Relaxed structures from a DFT study of Cl substituting for Mo at the (211) twin boundary in C11b MoSi2

They can include metastable forms and reference structures, such as a clean host or a free molecule. Learned potentials proposed many of the starting structures, and made any amorphous part.

A periodic cell (ClMo53Si108), relaxed in r2SCAN with the first 27 atoms held:
162
Lattice="9.3072 3.9741 0 -2.8638 7.9482 0 0 0 25.7905" pbc="T T T"
Si 2.416 1.408 0
Mo 4.375 2.888 0
Si -0.39 4.099 0
Si 6.769 4.099 0
Si 4.564 5.382 0
Mo -0.637 6.862 0
Mo 6.523 6.862 0
Si 1.757 8.073 0
Si 6.712 9.357 0
Si 1.405 5.664 1.226
Si 8.564 5.664 1.226
Si 3.553 9.638 1.226
Mo 1.447 3.079 1.564
Mo 3.594 7.053 1.564
Mo 5.742 11.027 1.564
Si 3.587 4.451 1.991
Si -1.425 8.425 1.991
Si 5.735 8.425 1.991
Si 3.587 4.451 23.8
Si -1.425 8.425 23.8
Si 5.735 8.425 23.8
Mo 1.447 3.079 24.226
Mo 3.594 7.053 24.226
Mo 5.742 11.027 24.226
Si 1.405 5.664 24.564
Si 8.564 5.664 24.564
Si 3.553 9.638 24.564
Si 3.61 1.919 2.431
Si -1.404 5.893 2.433
Si 5.757 5.894 2.434
Mo 5.712 3.322 2.94
Mo 0.698 7.295 2.931
Mo 7.858 7.293 2.939
Si 0.68 4.711 3.41
Si 7.841 4.714 3.415
Si 2.829 8.686 3.41
Si 0.711 2.183 3.829
Si 2.859 6.159 3.831
Si 5.007 10.134 3.836
Mo 2.848 3.578 4.317
Mo -2.161 7.554 4.322
Mo 4.998 7.555 4.319
Si 4.992 4.992 4.809
Si -0.021 8.961 4.804
Si 7.133 8.964 4.813
Si 5.002 2.453 5.232
Si -0.009 6.427 5.219
Si 7.145 6.429 5.242
Mo -0.018 3.848 5.733
Mo 7.148 3.852 5.75
Mo 2.124 7.816 5.726
Si -0.023 1.271 6.19
Si 2.126 5.243 6.184
Si 4.267 9.211 6.194
Si 2.121 2.71 6.649
Si 4.269 6.683 6.657
Si 6.415 10.652 6.663
Mo 4.26 4.104 7.111
Mo -0.743 8.074 7.125
Mo 6.407 8.08 7.127
Si -0.739 5.476 7.579
Si 6.397 5.506 7.63
Si 1.389 9.465 7.597
Si 6.407 2.961 8.037
Si 1.405 6.928 8.048
Si -0.769 2.952 8.072
Mo 3.515 8.329 8.518
Mo 1.399 4.351 8.554
Mo 8.56 4.37 8.558
Si 1.383 1.797 8.944
Si 3.547 5.767 9.022
Si 5.663 9.739 9.043
Si -1.506 7.103 9.344
Si 3.547 3.239 9.391
Si 5.731 7.202 9.481
Mo -1.437 4.634 9.88
Mo 5.687 4.634 9.9
Mo 0.678 8.605 9.942
Si 0.687 5.98 10.438
Si 2.813 10.012 10.359
Si 7.846 6.011 10.502
Si 7.762 3.518 10.834
Si 0.688 3.515 10.881
Si 2.808 7.433 10.879
Mo 4.812 8.842 11.239
Mo 2.849 4.846 11.315
Cl -1.288 8.095 11.394
Si 3.356 2.469 11.683
Si 4.99 6.263 11.668
Si 6.981 9.41 12.075
Si -0.06 2.355 12.716
Mo 7.085 5.078 12.927
Si 1.964 6.505 12.891
Mo 2.117 9.011 12.942
Si 4.097 10.528 12.892
Mo 0.033 4.986 12.993
Si 4.796 3.872 13.107
Si 7.188 7.587 13.575
Si -0.07 7.687 13.561
Si 2.844 2.262 14.067
Si 5.04 6.286 14.066
Si -2.092 6.365 14.119
Mo 2.88 4.855 14.493
Mo 5.04 8.841 14.464
Mo 0.742 0.904 14.584
Si 0.738 3.455 14.889
Si 7.906 3.501 14.908
Si 2.924 7.448 14.922
Si 2.864 9.996 15.348
Si 0.733 5.995 15.396
Si 7.897 5.996 15.395
Mo -1.411 4.619 15.838
Mo 5.754 4.617 15.837
Mo 0.753 8.576 15.842
Si 3.62 3.216 16.324
Si 5.754 7.188 16.346
Si -1.396 7.182 16.395
Si 1.453 1.79 16.802
Si 3.599 5.749 16.766
Si 5.737 9.735 16.769
Mo 3.602 8.338 17.245
Mo 1.453 4.358 17.258
Mo 8.612 4.355 17.273
Si -0.693 2.958 17.739
Si 6.465 2.96 17.728
Si 1.461 6.928 17.742
Si -0.689 5.486 18.207
Si 6.456 5.487 18.173
Si 1.456 9.468 18.195
Mo 4.312 4.098 18.655
Mo -0.689 8.076 18.669
Mo 6.462 8.074 18.656
Si 2.169 2.705 19.138
Si 4.313 6.678 19.129
Si 6.459 10.651 19.135
Si 0.013 1.264 19.599
Si 2.165 5.237 19.596
Si 4.31 9.214 19.594
Mo 0.017 3.841 20.058
Mo 7.172 3.843 20.055
Mo 2.167 7.817 20.053
Si 5.034 2.451 20.556
Si 0.024 6.424 20.563
Si 7.179 6.423 20.555
Si 5.018 4.988 20.977
Si 0.008 8.963 20.986
Si 7.165 8.961 20.981
Mo 2.876 3.579 21.472
Mo -2.136 7.552 21.471
Mo 5.022 7.553 21.468
Si 0.732 2.182 21.958
Si 2.881 6.157 21.956
Si 5.027 10.132 21.955
Si 0.698 4.711 22.378
Si 7.856 4.712 22.375
Si 2.846 8.687 22.376
Mo 5.724 3.321 22.855
Mo 0.714 7.295 22.855
Mo 7.872 7.295 22.854
Si 3.621 1.919 23.361
Si -1.392 5.892 23.36
Si 5.767 5.893 23.358

A periodic cell (ClMo53Si108), relaxed in r2SCAN with the first 27 atoms held:
162
Lattice="9.3072 3.9741 0 -2.8638 7.9482 0 0 0 25.7905" pbc="T T T"
Si 2.416 1.408 0
Mo 4.375 2.888 0
Si -0.39 4.099 0
Si 6.769 4.099 0
Si 4.564 5.382 0
Mo -0.637 6.862 0
Mo 6.523 6.862 0
Si 1.757 8.073 0
Si 6.712 9.357 0
Si 1.405 5.664 1.226
Si 8.564 5.664 1.226
Si 3.553 9.638 1.226
Mo 1.447 3.079 1.564
Mo 3.594 7.053 1.564
Mo 5.742 11.027 1.564
Si 3.587 4.451 1.991
Si -1.425 8.425 1.991
Si 5.735 8.425 1.991
Si 3.587 4.451 23.8
Si -1.425 8.425 23.8
Si 5.735 8.425 23.8
Mo 1.447 3.079 24.226
Mo 3.594 7.053 24.226
Mo 5.742 11.027 24.226
Si 1.405 5.664 24.564
Si 8.564 5.664 24.564
Si 3.553 9.638 24.564
Si 3.618 1.92 2.436
Si -1.391 5.896 2.436
Si 5.769 5.894 2.432
Mo 5.726 3.323 2.937
Mo 0.712 7.297 2.939
Mo 7.875 7.298 2.939
Si 0.698 4.716 3.418
Si 7.86 4.716 3.415
Si 2.845 8.688 3.414
Si 0.732 2.188 3.842
Si 2.878 6.16 3.838
Si 5.03 10.136 3.835
Mo 2.874 3.581 4.324
Mo -2.134 7.558 4.329
Mo 5.024 7.556 4.316
Si 5.018 4.99 4.813
Si 0.006 8.968 4.823
Si 7.167 8.968 4.817
Si 5.032 2.453 5.235
Si 0.021 6.431 5.246
Si 7.182 6.429 5.239
Mo 0.018 3.85 5.745
Mo 7.178 3.851 5.734
Mo 2.162 7.821 5.736
Si 0.014 1.271 6.212
Si 2.158 5.243 6.2
Si 4.316 9.217 6.181
Si 4.321 6.683 6.644
Si 2.165 2.714 6.674
Si 6.463 10.663 6.668
Mo 4.311 4.103 7.129
Mo 6.46 8.081 7.124
Mo -0.694 8.088 7.155
Si -0.709 5.501 7.633
Si 6.459 5.504 7.623
Si 1.453 9.481 7.622
Si 6.481 2.977 8.031
Si -0.698 2.96 8.055
Si 1.45 6.94 8.059
Mo 3.611 8.346 8.503
Mo 1.453 4.371 8.558
Mo 8.613 4.377 8.557
Si 1.443 1.799 9.042
Si 3.611 5.734 8.978
Si 5.744 9.753 9.017
Si 3.636 3.229 9.514
Si -1.398 7.212 9.484
Si 5.77 7.202 9.46
Mo -1.416 4.631 9.921
Mo 5.76 4.633 9.918
Mo 0.759 8.616 9.965
Si 2.942 10.023 10.301
Si 0.688 6.016 10.429
Si 7.859 6.025 10.444
Si 3.041 7.374 10.733
Si 0.678 3.518 10.893
Si 7.861 3.492 10.962
Mo 0.712 0.89 11.328
Mo 2.865 4.911 11.321
Mo 5.011 8.84 11.269
Si -2.181 6.215 11.646
Si 2.696 2.418 11.737
Si 5.098 6.256 11.711
Cl 1.423 8.542 12.336
Si -0.303 2.562 12.912
Mo 7.095 5.045 12.893
Mo -0.091 5.07 12.896
Si 6.786 7.805 12.928
Si 3.754 10.375 12.886
Si 4.698 3.915 12.98
Si 1.912 6.437 12.975
Si -0.68 7.565 13.009
Si 2.824 2.284 14.131
Si 5.005 6.263 14.129
Si 7.038 10.167 14.175
Mo 0.647 0.876 14.488
Mo 2.836 4.804 14.523
Mo 4.966 8.816 14.496
Si 0.693 3.476 14.923
Si 7.799 3.47 14.853
Si 2.809 7.46 14.925
Si 2.772 9.948 15.345
Si 0.662 6.023 15.37
Si 7.808 6.011 15.365
Mo 5.702 4.606 15.844
Mo -1.45 4.612 15.866
Mo 0.684 8.587 15.916
Si 3.568 3.203 16.35
Si -1.442 7.192 16.338
Si 5.719 7.189 16.336
Si 1.395 1.78 16.77
Si 3.539 5.753 16.758
Si 5.683 9.727 16.765
Mo 8.555 4.355 17.242
Mo 1.398 4.357 17.267
Mo 3.555 8.321 17.257
Si -0.738 2.943 17.743
Si 6.419 2.944 17.723
Si 1.415 6.914 17.745
Si -0.746 5.485 18.168
Si 6.412 5.482 18.163
Si 1.407 9.461 18.18
Mo 4.277 4.093 18.669
Mo -0.743 8.068 18.67
Mo 6.42 8.066 18.663
Si 2.129 2.699 19.129
Si 4.277 6.672 19.125
Si 6.425 10.647 19.122
Si -0.022 1.257 19.584
Si 2.128 5.231 19.594
Si 4.276 9.207 19.59
Mo -0.017 3.836 20.059
Mo 7.144 3.837 20.053
Mo 2.133 7.811 20.061
Si -0.007 6.418 20.549
Si 7.152 6.418 20.547
Si 5.006 2.445 20.551
Si 4.994 4.985 20.974
Si -0.018 8.959 20.974
Si 7.14 8.958 20.971
Mo 2.855 3.574 21.473
Mo -2.158 7.548 21.471
Mo 5.002 7.548 21.471
Si 0.713 2.18 21.951
Si 2.862 6.154 21.953
Si 5.01 10.129 21.951
Si 0.684 4.71 22.374
Si 7.844 4.71 22.371
Si 2.832 8.684 22.374
Mo 5.713 3.319 22.855
Mo 0.7 7.292 22.856
Mo 7.86 7.292 22.855
Si -1.402 5.891 23.349
Si 3.61 1.916 23.352
Si 5.758 5.891 23.351

A periodic cell (ClMo53Si108), relaxed in r2SCAN with the first 27 atoms held:
162
Lattice="9.3072 3.9741 0 -2.8638 7.9482 0 0 0 25.7905" pbc="T T T"
Si 2.416 1.408 0
Mo 4.375 2.888 0
Si -0.39 4.099 0
Si 6.769 4.099 0
Si 4.564 5.382 0
Mo -0.637 6.862 0
Mo 6.523 6.862 0
Si 1.757 8.073 0
Si 6.712 9.357 0
Si 1.405 5.664 1.226
Si 8.564 5.664 1.226
Si 3.553 9.638 1.226
Mo 1.447 3.079 1.564
Mo 3.594 7.053 1.564
Mo 5.742 11.027 1.564
Si 3.587 4.451 1.991
Si -1.425 8.425 1.991
Si 5.735 8.425 1.991
Si 3.587 4.451 23.8
Si -1.425 8.425 23.8
Si 5.735 8.425 23.8
Mo 1.447 3.079 24.226
Mo 3.594 7.053 24.226
Mo 5.742 11.027 24.226
Si 1.405 5.664 24.564
Si 8.564 5.664 24.564
Si 3.553 9.638 24.564
Si 3.617 1.917 2.432
Si -1.399 5.893 2.442
Si 5.763 5.892 2.44
Mo 5.718 3.318 2.942
Mo 0.705 7.292 2.937
Mo 7.867 7.293 2.945
Si 0.689 4.71 3.417
Si 7.85 4.712 3.421
Si 2.842 8.685 3.409
Si 0.722 2.184 3.844
Si 2.875 6.157 3.832
Si 5.02 10.132 3.841
Mo 2.865 3.578 4.323
Mo -2.145 7.554 4.337
Mo 5.016 7.551 4.325
Si 5.007 4.984 4.824
Si 0.001 8.965 4.807
Si 7.153 8.959 4.827
Si 0.008 6.418 5.239
Si 7.162 6.424 5.249
Si 5.015 2.446 5.259
Mo 7.155 3.843 5.744
Mo 2.162 7.814 5.716
Mo -0.001 3.847 5.753
Si -0.018 1.268 6.205
Si 2.156 5.214 6.18
Si 4.295 9.211 6.196
Si 2.145 2.689 6.671
Si 4.302 6.671 6.676
Si 6.434 10.645 6.671
Mo -0.729 8.073 7.115
Mo 6.43 8.07 7.149
Mo 4.286 4.079 7.155
Si 6.422 5.487 7.637
Si -0.705 5.507 7.658
Si 1.422 9.43 7.655
Si 1.484 6.911 7.941
Si -0.705 2.945 8.069
Si 6.448 2.945 8.063
Mo 8.563 4.365 8.546
Mo 1.45 4.326 8.569
Mo 3.6 8.334 8.556
Si 1.459 1.73 9.044
Si 5.705 9.723 9.046
Si 3.552 5.765 9.067
Si -1.561 7.194 9.402
Si 3.62 3.224 9.482
Si 5.759 7.189 9.479
Mo -1.419 4.605 9.938
Mo 5.734 4.609 9.943
Cl 0.718 7.66 10.215
Si 7.835 6.011 10.443
Si 2.799 9.957 10.478
Si 0.687 5.624 10.594
Si 0.776 3.318 10.94
Si 7.855 3.475 10.895
Si 3.067 7.436 10.985
Mo 5.051 8.842 11.349
Mo 0.661 0.872 11.356
Mo 2.896 4.84 11.357
Si 3.012 2.131 11.562
Si 5.125 6.232 11.707
Si -2.036 6.277 11.677
Si -0.273 2.561 12.94
Mo -0.071 5.039 12.944
Mo 7.098 5.052 12.911
Si 1.883 6.555 12.895
Si 6.847 7.828 12.945
Si 4.073 10.519 12.9
Si 4.704 3.824 13.003
Si -0.328 7.873 13.042
Mo 2.112 9.073 12.974
Si 2.885 2.314 14.121
Si -2.142 6.266 14.129
Si 5.019 6.264 14.135
Mo 0.689 0.901 14.49
Mo 2.83 4.881 14.485
Mo 5.002 8.845 14.482
Si 0.708 3.496 14.923
Si 7.863 3.495 14.915
Si 2.855 7.466 14.908
Si 2.825 10.003 15.341
Si 0.675 6.033 15.361
Si 7.826 6.031 15.364
Mo 5.724 4.627 15.844
Mo 0.711 8.602 15.843
Mo -1.432 4.63 15.853
Si 3.592 3.234 16.335
Si -1.417 7.208 16.34
Si 5.743 7.21 16.334
Si 1.422 1.793 16.764
Si 3.565 5.765 16.761
Si 5.713 9.738 16.761
Mo 1.425 4.371 17.248
Mo 8.582 4.371 17.242
Mo 3.573 8.344 17.243
Si -0.717 2.961 17.737
Si 6.441 2.958 17.734
Si 1.431 6.937 17.734
Si -0.728 5.498 18.164
Si 6.429 5.497 18.163
Si 1.419 9.471 18.161
Mo 4.29 4.104 18.656
Mo -0.723 8.079 18.659
Mo 6.436 8.078 18.657
Si 2.144 2.71 19.123
Si 4.292 6.684 19.12
Si 6.44 10.657 19.122
Si -0.006 1.268 19.589
Si 2.142 5.243 19.589
Si 4.29 9.216 19.588
Mo 7.157 3.847 20.048
Mo 2.146 7.822 20.049
Mo -0.002 3.847 20.05
Si 5.016 2.453 20.546
Si 0.004 6.427 20.547
Si 7.163 6.427 20.547
Si 5.003 4.992 20.971
Si -0.008 8.966 20.972
Si 7.151 8.966 20.971
Mo 2.862 3.581 21.466
Mo -2.15 7.555 21.467
Mo 5.01 7.555 21.466
Si 0.721 2.186 21.951
Si 2.869 6.16 21.951
Si 5.017 10.134 21.95
Si 0.69 4.714 22.373
Si 7.849 4.714 22.372
Si 2.838 8.688 22.372
Mo 5.717 3.322 22.851
Mo 0.706 7.296 22.852
Mo 7.865 7.296 22.851
Si 3.614 1.92 23.351
Si -1.398 5.894 23.351
Si 5.761 5.894 23.351

A periodic cell (ClMo53Si108), relaxed in r2SCAN with the first 27 atoms held:
162
Lattice="9.3072 3.9741 0 -2.8638 7.9482 0 0 0 25.7905" pbc="T T T"
Si 2.416 1.408 0
Mo 4.375 2.888 0
Si -0.39 4.099 0
Si 6.769 4.099 0
Si 4.564 5.382 0
Mo -0.637 6.862 0
Mo 6.523 6.862 0
Si 1.757 8.073 0
Si 6.712 9.357 0
Si 1.405 5.664 1.226
Si 8.564 5.664 1.226
Si 3.553 9.638 1.226
Mo 1.447 3.079 1.564
Mo 3.594 7.053 1.564
Mo 5.742 11.027 1.564
Si 3.587 4.451 1.991
Si -1.425 8.425 1.991
Si 5.735 8.425 1.991
Si 3.587 4.451 23.8
Si -1.425 8.425 23.8
Si 5.735 8.425 23.8
Mo 1.447 3.079 24.226
Mo 3.594 7.053 24.226
Mo 5.742 11.027 24.226
Si 1.405 5.664 24.564
Si 8.564 5.664 24.564
Si 3.553 9.638 24.564
Si 3.624 1.925 2.434
Si -1.389 5.899 2.436
Si 5.77 5.899 2.437
Mo 5.732 3.33 2.941
Mo 0.719 7.303 2.934
Mo 7.878 7.302 2.939
Si 0.704 4.719 3.418
Si 7.865 4.721 3.421
Si 2.852 8.695 3.417
Si 0.738 2.193 3.84
Si 2.885 6.167 3.839
Si 5.034 10.142 3.841
Mo 2.88 3.59 4.323
Mo -2.133 7.563 4.319
Mo 5.029 7.565 4.322
Si 5.026 5.004 4.817
Si 0.017 8.979 4.806
Si 7.173 8.975 4.816
Si 5.043 2.468 5.241
Si 0.032 6.44 5.236
Si 7.188 6.441 5.246
Mo 0.028 3.859 5.743
Mo 2.178 7.834 5.738
Mo 7.195 3.865 5.76
Si 0.034 1.284 6.202
Si 2.172 5.252 6.201
Si 4.322 9.229 6.204
Si 2.17 2.722 6.692
Si 4.323 6.701 6.667
Si 6.479 10.67 6.667
Mo 4.318 4.126 7.121
Mo -0.686 8.093 7.104
Mo 6.469 8.097 7.13
Si -0.689 5.513 7.608
Si 6.463 5.524 7.633
Si 1.46 9.492 7.604
Si -0.682 2.967 8.061
Si 6.469 2.978 8.057
Si 1.469 6.937 8.051
Mo 1.456 4.372 8.58
Mo 8.631 4.387 8.579
Mo 3.615 8.364 8.557
Si 3.604 5.789 9.02
Si 5.758 9.773 9.039
Si 1.466 1.759 9.084
Si 3.649 3.254 9.437
Si -1.338 7.218 9.372
Si 5.801 7.233 9.468
Mo -1.392 4.675 9.903
Mo 5.755 4.668 9.912
Mo 0.793 8.634 9.862
Si 2.851 10.029 10.434
Si 7.91 6.031 10.464
Si 0.705 6.08 10.456
Si 7.771 3.521 10.84
Si 0.74 3.525 10.926
Si 2.875 7.483 10.877
Mo 2.905 4.879 11.292
Mo 5.029 8.876 11.323
Si 5.041 6.282 11.646
Si 2.993 2.326 11.659
Si -2.117 5.903 11.827
Cl -1.875 8.162 12.04
Si -0.373 2.559 12.777
Si 1.952 6.478 12.833
Si 4.646 3.819 12.928
Mo 6.956 5.072 12.937
Mo 2.069 8.99 12.919
Si 3.992 10.521 12.886
Mo -0.091 5.073 13.003
Si 6.753 7.722 13.098
Si -0.033 7.633 13.61
Si 2.732 2.278 13.996
Si 4.938 6.209 14.135
Si -2.218 6.183 14.214
Mo 0.593 0.842 14.442
Mo 2.791 4.84 14.492
Mo 4.922 8.817 14.488
Si 0.647 3.446 14.891
Si 7.785 3.475 14.901
Si 2.817 7.428 14.911
Si 2.763 9.979 15.348
Si 0.662 5.969 15.418
Si 7.771 5.999 15.358
Mo 0.652 8.57 15.828
Mo -1.472 4.584 15.87
Mo 5.676 4.598 15.864
Si 3.542 3.197 16.305
Si 5.686 7.174 16.344
Si -1.479 7.167 16.384
Si 1.379 1.764 16.766
Si 3.525 5.729 16.77
Si 5.657 9.705 16.767
Mo 1.386 4.33 17.244
Mo 8.549 4.34 17.231
Mo 3.521 8.32 17.243
Si -0.757 2.929 17.744
Si 6.398 2.936 17.734
Si 1.396 6.914 17.742
Si -0.761 5.465 18.184
Si 6.393 5.471 18.168
Si 1.393 9.452 18.193
Mo 4.252 4.079 18.652
Mo -0.75 8.059 18.653
Mo 6.401 8.056 18.657
Si 2.115 2.688 19.129
Si 4.261 6.663 19.128
Si 6.406 10.636 19.128
Si -0.033 1.247 19.592
Si 2.115 5.221 19.592
Si 4.261 9.198 19.592
Mo 7.133 3.83 20.045
Mo -0.028 3.828 20.05
Mo 2.12 7.803 20.051
Si 4.994 2.438 20.553
Si -0.016 6.41 20.556
Si 7.14 6.41 20.551
Si 4.981 4.976 20.971
Si -0.029 8.951 20.978
Si 7.129 8.95 20.976
Mo 2.844 3.569 21.466
Mo -2.166 7.543 21.463
Mo 4.992 7.543 21.465
Si 0.707 2.175 21.955
Si 2.855 6.149 21.956
Si 5.002 10.124 21.955
Si 0.677 4.704 22.377
Si 7.836 4.704 22.375
Si 2.825 8.679 22.377
Mo 5.706 3.313 22.847
Mo 0.694 7.287 22.849
Mo 7.854 7.287 22.848
Si 3.607 1.914 23.355
Si -1.405 5.888 23.355
Si 5.753 5.888 23.353

A slab (ClMo53Si108), relaxed in r2SCAN with the first 27 atoms held:
162
Lattice="9.3072 3.9741 0 -2.8638 7.9482 0 0 0 37.88" pbc="T T F"
Si 3.594 4.459 16.245
Si -1.418 8.433 16.245
Si 5.742 8.433 16.245
Mo 1.453 3.088 16.674
Mo 3.601 7.062 16.674
Mo 5.749 11.036 16.674
Si 1.408 5.668 17.004
Si 8.568 5.668 17.004
Si 3.556 9.642 17.004
Si 2.414 1.414 18.241
Mo 4.373 2.893 18.238
Si -0.395 4.103 18.222
Si 6.764 4.103 18.222
Si 4.562 5.388 18.241
Mo -0.639 6.867 18.238
Mo 6.521 6.867 18.238
Si 1.752 8.077 18.222
Si 6.71 9.362 18.241
Si 1.387 5.667 19.472
Si 8.547 5.667 19.472
Si 3.535 9.641 19.472
Mo 1.431 3.083 19.799
Mo 3.579 7.056 19.799
Mo 5.727 11.031 19.799
Si 3.576 4.454 20.228
Si -1.435 8.428 20.228
Si 5.724 8.428 20.228
Cl -1.462 6.845 4.704
Si 4.834 6.317 6.479
Si 7.003 10.167 6.484
Si 2.914 2.343 6.609
Mo 2.841 4.8 6.976
Mo 4.967 8.777 6.991
Si 7.926 3.445 7.422
Si 0.668 3.526 7.37
Si 2.841 7.445 7.388
Si 0.744 5.981 7.811
Si 2.913 9.959 7.818
Si 7.931 6.022 7.929
Mo -1.45 4.649 8.3
Mo 5.799 4.644 8.291
Mo 0.731 8.609 8.31
Si -1.469 7.258 8.558
Si 3.631 3.251 8.744
Si 5.735 7.191 8.689
Si 1.4 1.785 9.095
Si 3.586 5.758 9.193
Si 5.723 9.74 9.231
Mo 1.422 4.36 9.702
Mo 8.595 4.365 9.736
Mo 3.577 8.329 9.714
Si -0.709 2.965 10.191
Si 6.451 2.959 10.156
Si 1.431 6.926 10.16
Si -0.73 5.533 10.561
Si 6.447 5.51 10.59
Si 1.425 9.473 10.592
Mo 4.307 4.109 11.089
Mo -0.699 8.086 11.092
Mo 6.45 8.084 11.097
Si 2.154 2.705 11.532
Si 4.308 6.682 11.561
Si 6.464 10.661 11.563
Si 0.019 1.281 12.027
Si 2.153 5.248 12.025
Si 4.302 9.223 12.03
Mo 0.007 3.859 12.501
Mo 7.17 3.853 12.496
Mo 2.164 7.822 12.502
Si 5.031 2.455 12.982
Si 0.015 6.436 12.975
Si 7.179 6.432 12.986
Si 5.016 4.996 13.406
Si 0 8.969 13.388
Si 7.163 8.974 13.403
Mo 2.876 3.586 13.905
Mo -2.139 7.562 13.915
Mo 5.026 7.561 13.912
Si 0.734 2.194 14.387
Si 2.88 6.166 14.388
Si 5.029 10.141 14.39
Si 0.701 4.725 14.808
Si 7.86 4.723 14.808
Si 2.846 8.696 14.809
Mo 5.725 3.33 15.302
Mo 0.715 7.305 15.3
Mo 7.876 7.305 15.303
Si 3.618 1.926 15.786
Si -1.392 5.902 15.788
Si 5.768 5.901 15.79
Si 3.603 1.923 20.686
Si -1.409 5.898 20.686
Si 5.751 5.897 20.686
Mo 5.708 3.325 21.182
Mo 0.696 7.299 21.183
Mo 7.856 7.299 21.182
Si 0.68 4.717 21.666
Si 7.84 4.716 21.666
Si 2.828 8.691 21.666
Si 0.713 2.186 22.085
Si 2.861 6.16 22.085
Si 5.009 10.134 22.085
Mo 2.853 3.582 22.563
Mo -2.158 7.556 22.563
Mo 5.001 7.556 22.562
Si 4.992 4.995 23.072
Si -0.019 8.969 23.072
Si 7.14 8.969 23.072
Si 5.01 2.453 23.489
Si -0.002 6.427 23.489
Si 7.158 6.427 23.489
Mo -0.009 3.848 23.987
Mo 7.151 3.848 23.986
Mo 2.139 7.822 23.987
Si -0.011 1.27 24.459
Si 2.137 5.244 24.459
Si 4.284 9.218 24.459
Si 2.135 2.707 24.926
Si 4.283 6.681 24.926
Si 6.431 10.655 24.926
Mo 4.281 4.104 25.375
Mo -0.731 8.078 25.375
Mo 6.429 8.078 25.375
Si -0.726 5.504 25.856
Si 6.434 5.504 25.856
Si 1.422 9.478 25.856
Si -0.725 2.959 26.327
Si 6.435 2.959 26.327
Si 1.423 6.933 26.327
Mo 1.424 4.36 26.794
Mo 8.583 4.36 26.794
Mo 3.572 8.334 26.794
Si 1.411 1.784 27.301
Si 3.559 5.758 27.301
Si 5.707 9.732 27.301
Si 3.563 3.217 27.733
Si -1.448 7.191 27.733
Si 5.711 7.191 27.733
Mo -1.453 4.617 28.161
Mo 5.706 4.617 28.161
Mo 0.695 8.591 28.161
Si 0.687 6.024 28.678
Si 7.847 6.024 28.678
Si 2.835 9.998 28.678
Si 0.721 3.472 29.203
Si 7.88 3.472 29.203
Si 2.869 7.446 29.203
Mo 0.697 0.913 29.584
Mo 2.845 4.887 29.584
Mo 4.993 8.861 29.584
Si 2.868 2.254 30.056
Si -2.143 6.228 30.056
Si 5.016 6.228 30.056
Si 4.952 3.744 30.501
Si -0.06 7.718 30.501
Si 7.099 7.718 30.501
Mo -0.049 5.077 30.896
Mo 7.111 5.077 30.896
Mo 2.099 9.051 30.896
Si -0.202 2.609 31.382
Si 1.946 6.583 31.382
Si 4.094 10.557 31.382
